Relaxed point defects in Pb5ZrTi4O15 (Cmm2)

Each is one defect in a periodic cell, named by the atoms that it adds and removes. Nearby atoms may have rearranged, and its site needn't be the most stable one. Unless it was free, the lattice is the bulk crystal's, which may come from another functional.

One Pb vacancy (O135Pb44Ti36Zr9, charge -2), relaxed in r2SCAN:
224
Lattice="0 0 13.142 -8.2896 -13.8224 0 8.2896 -13.8224 0" pbc="T T T"
Pb -2.769 -19.347 0.004
Pb 2.77 -19.347 0.004
Pb -5.586 -16.644 0.041
Pb 0.001 -16.649 0.012
Pb 5.588 -16.644 0.041
Pb -2.812 -13.823 0.043
Pb 2.814 -13.822 0.044
Pb -5.585 -11.002 0.041
Pb 0.001 -10.996 0.012
Pb 5.589 -11.002 0.041
Pb -2.769 -8.298 0.004
Pb 2.77 -8.298 0.005
O -1.373 -23.392 1.552
O 1.375 -23.393 1.552
O -1.39 -20.699 1.582
O 1.391 -20.699 1.582
O -4.161 -18.008 1.57
O -1.374 -17.995 1.557
O 1.375 -17.995 1.557
O 4.162 -18.009 1.57
O -4.077 -15.265 1.584
O -1.427 -15.287 1.584
O 1.429 -15.286 1.584
O 4.08 -15.265 1.584
O -4.078 -12.379 1.583
O -1.428 -12.359 1.584
O 1.428 -12.358 1.584
O 4.079 -12.38 1.584
O -4.161 -9.637 1.569
O -1.373 -9.65 1.557
O 1.375 -9.65 1.557
O 4.163 -9.636 1.57
O -4.144 -6.911 1.563
O -1.39 -6.946 1.582
O 1.391 -6.946 1.582
O 4.146 -6.911 1.563
O -1.373 -4.252 1.552
O 1.374 -4.253 1.552
O -6.887 -15.41 1.705
O 6.889 -15.41 1.705
O -6.887 -12.235 1.705
O 6.888 -12.235 1.705
Zr -5.627 -13.823 1.913
Zr 5.629 -13.823 1.913
Ti 0.002 -24.824 2.01
Ti -2.755 -22.084 1.987
Ti 2.756 -22.084 1.987
Ti 0 -19.361 1.988
Ti -2.777 -16.638 1.992
Ti 2.779 -16.638 1.992
Zr 0.001 -13.822 1.964
Ti -2.777 -11.007 1.992
Ti 2.779 -11.007 1.992
Ti 0.001 -8.284 1.988
Ti -2.755 -5.561 1.987
Ti 2.756 -5.561 1.987
Ti 0.001 -2.821 2.01
O 0.001 -24.745 3.784
O -2.76 -22.101 3.752
O 2.762 -22.101 3.751
O 0 -19.341 3.752
O -2.77 -16.663 3.757
O 2.772 -16.663 3.757
O -2.77 -10.982 3.757
O 2.772 -10.982 3.757
O 0.001 -8.304 3.752
O -2.76 -5.544 3.752
O 2.761 -5.544 3.752
O 0.001 -2.9 3.784
O -5.52 -13.823 3.916
O 0.001 -13.822 3.939
O 5.522 -13.823 3.917
Pb -5.539 -16.636 4.347
Pb 5.541 -16.637 4.347
Pb -5.539 -11.008 4.347
Pb 5.541 -11.009 4.346
Pb 0 -22.11 4.364
Pb -2.765 -19.356 4.371
Pb 2.766 -19.356 4.371
Pb 0.001 -16.648 4.377
Pb -2.795 -13.823 4.369
Pb 2.796 -13.823 4.369
Pb 0.001 -10.997 4.377
Pb -2.765 -8.289 4.371
Pb 2.766 -8.289 4.371
Pb 0.001 -5.535 4.364
Pb 0.001 0 4.378
O -1.391 -23.453 5.934
O 1.392 -23.454 5.934
O -1.383 -20.729 5.949
O 1.384 -20.729 5.949
O -4.151 -18.01 5.933
O -1.373 -18.005 5.934
O 1.374 -18.005 5.934
O 4.151 -18.01 5.933
O -6.962 -15.281 5.929
O -4.096 -15.279 5.943
O -1.434 -15.283 5.945
O 1.436 -15.283 5.945
O 4.097 -15.279 5.943
O 6.963 -15.281 5.928
O -6.962 -12.364 5.928
O -4.096 -12.366 5.943
O -1.434 -12.362 5.945
O 1.436 -12.362 5.945
O 4.097 -12.366 5.943
O 6.963 -12.364 5.928
O -4.15 -9.635 5.933
O -1.373 -9.639 5.934
O 1.374 -9.639 5.933
O 4.152 -9.635 5.933
O -4.144 -6.911 5.943
O -1.383 -6.916 5.949
O 1.384 -6.916 5.949
O 4.145 -6.911 5.943
O -1.391 -4.191 5.935
O 1.392 -4.192 5.935
Ti 0.001 -24.809 6.34
Ti -2.764 -22.096 6.35
Zr -5.532 -13.822 6.336
Zr 0.001 -13.822 6.337
Zr 5.534 -13.823 6.335
Ti 0.001 -2.836 6.34
Ti 2.764 -22.096 6.35
Ti 0 -19.374 6.352
Ti -2.767 -16.65 6.357
Ti 2.768 -16.65 6.357
Ti -2.767 -10.995 6.357
Ti 2.768 -10.995 6.357
Ti 0.001 -8.271 6.352
Ti -2.764 -5.549 6.35
Ti 2.764 -5.549 6.35
O 0.001 -24.806 8.103
O -2.764 -22.11 8.112
O 2.765 -22.11 8.112
O 0 -19.351 8.113
O -2.77 -16.661 8.119
O 2.771 -16.66 8.119
O -2.77 -10.984 8.119
O 2.772 -10.985 8.119
O 0.001 -8.294 8.113
O -2.764 -5.535 8.112
O 2.765 -5.535 8.112
O 0.001 -2.84 8.103
O -5.542 -13.822 8.309
O 0.001 -13.822 8.312
O 5.543 -13.822 8.309
Pb -2.765 -19.357 8.748
Pb 2.766 -19.357 8.748
Pb -2.765 -8.288 8.748
Pb 2.766 -8.288 8.748
Pb 0.001 -22.115 8.752
Pb -5.538 -16.641 8.77
Pb 0.001 -16.647 8.759
Pb 5.539 -16.64 8.77
Pb -2.796 -13.823 8.797
Pb 2.798 -13.822 8.797
Pb -5.538 -11.004 8.77
Pb 0.001 -10.998 8.759
Pb 5.539 -11.004 8.77
Pb 0.001 -5.53 8.752
Pb 0.001 0 8.8
O -1.387 -23.456 10.308
O 1.388 -23.456 10.309
O -1.381 -20.729 10.32
O 1.382 -20.729 10.32
O -4.153 -18.008 10.312
O -1.376 -18.004 10.306
O 1.377 -18.004 10.306
O 4.154 -18.008 10.311
O -6.956 -15.294 10.345
O -4.106 -15.273 10.345
O -1.437 -15.282 10.329
O 1.438 -15.282 10.329
O 4.108 -15.273 10.346
O 6.957 -15.294 10.345
O -6.956 -12.351 10.345
O -4.106 -12.372 10.345
O -1.437 -12.363 10.329
O 1.438 -12.363 10.329
O 4.108 -12.372 10.346
O 6.957 -12.351 10.345
O -4.153 -9.637 10.311
O -1.376 -9.641 10.306
O 1.377 -9.641 10.306
O 4.154 -9.637 10.312
O -4.144 -6.911 10.316
O -1.381 -6.916 10.32
O 1.382 -6.916 10.32
O 4.145 -6.911 10.316
O -1.387 -4.189 10.308
O 1.388 -4.189 10.309
Ti -2.761 -22.091 10.735
Ti 2.762 -22.091 10.735
Ti 0 -19.367 10.732
Zr 0.001 -13.822 10.736
Ti 0 -8.277 10.732
Ti -2.761 -5.554 10.735
Ti 2.762 -5.554 10.735
Ti 0.001 -24.812 10.785
Ti -2.771 -16.648 10.754
Ti 2.772 -16.648 10.754
Zr -5.561 -13.823 10.796
Zr 5.562 -13.823 10.795
Ti -2.771 -10.997 10.754
Ti 2.772 -10.997 10.754
Ti 0.001 -2.833 10.785
O -0.001 -24.702 12.532
O -2.764 -22.1 12.492
O 2.766 -22.099 12.492
O 0 -19.334 12.49
O -2.761 -16.672 12.51
O 2.762 -16.672 12.511
O -2.762 -10.973 12.51
O 2.762 -10.973 12.511
O 0.001 -8.311 12.49
O -2.765 -5.545 12.492
O 2.765 -5.545 12.492
O 0 -2.943 12.532
O -5.464 -13.823 12.749
O 0.001 -13.822 12.701
O 5.467 -13.822 12.749
Pb 0 -22.103 13.14
Pb 0.001 -5.541 13.14
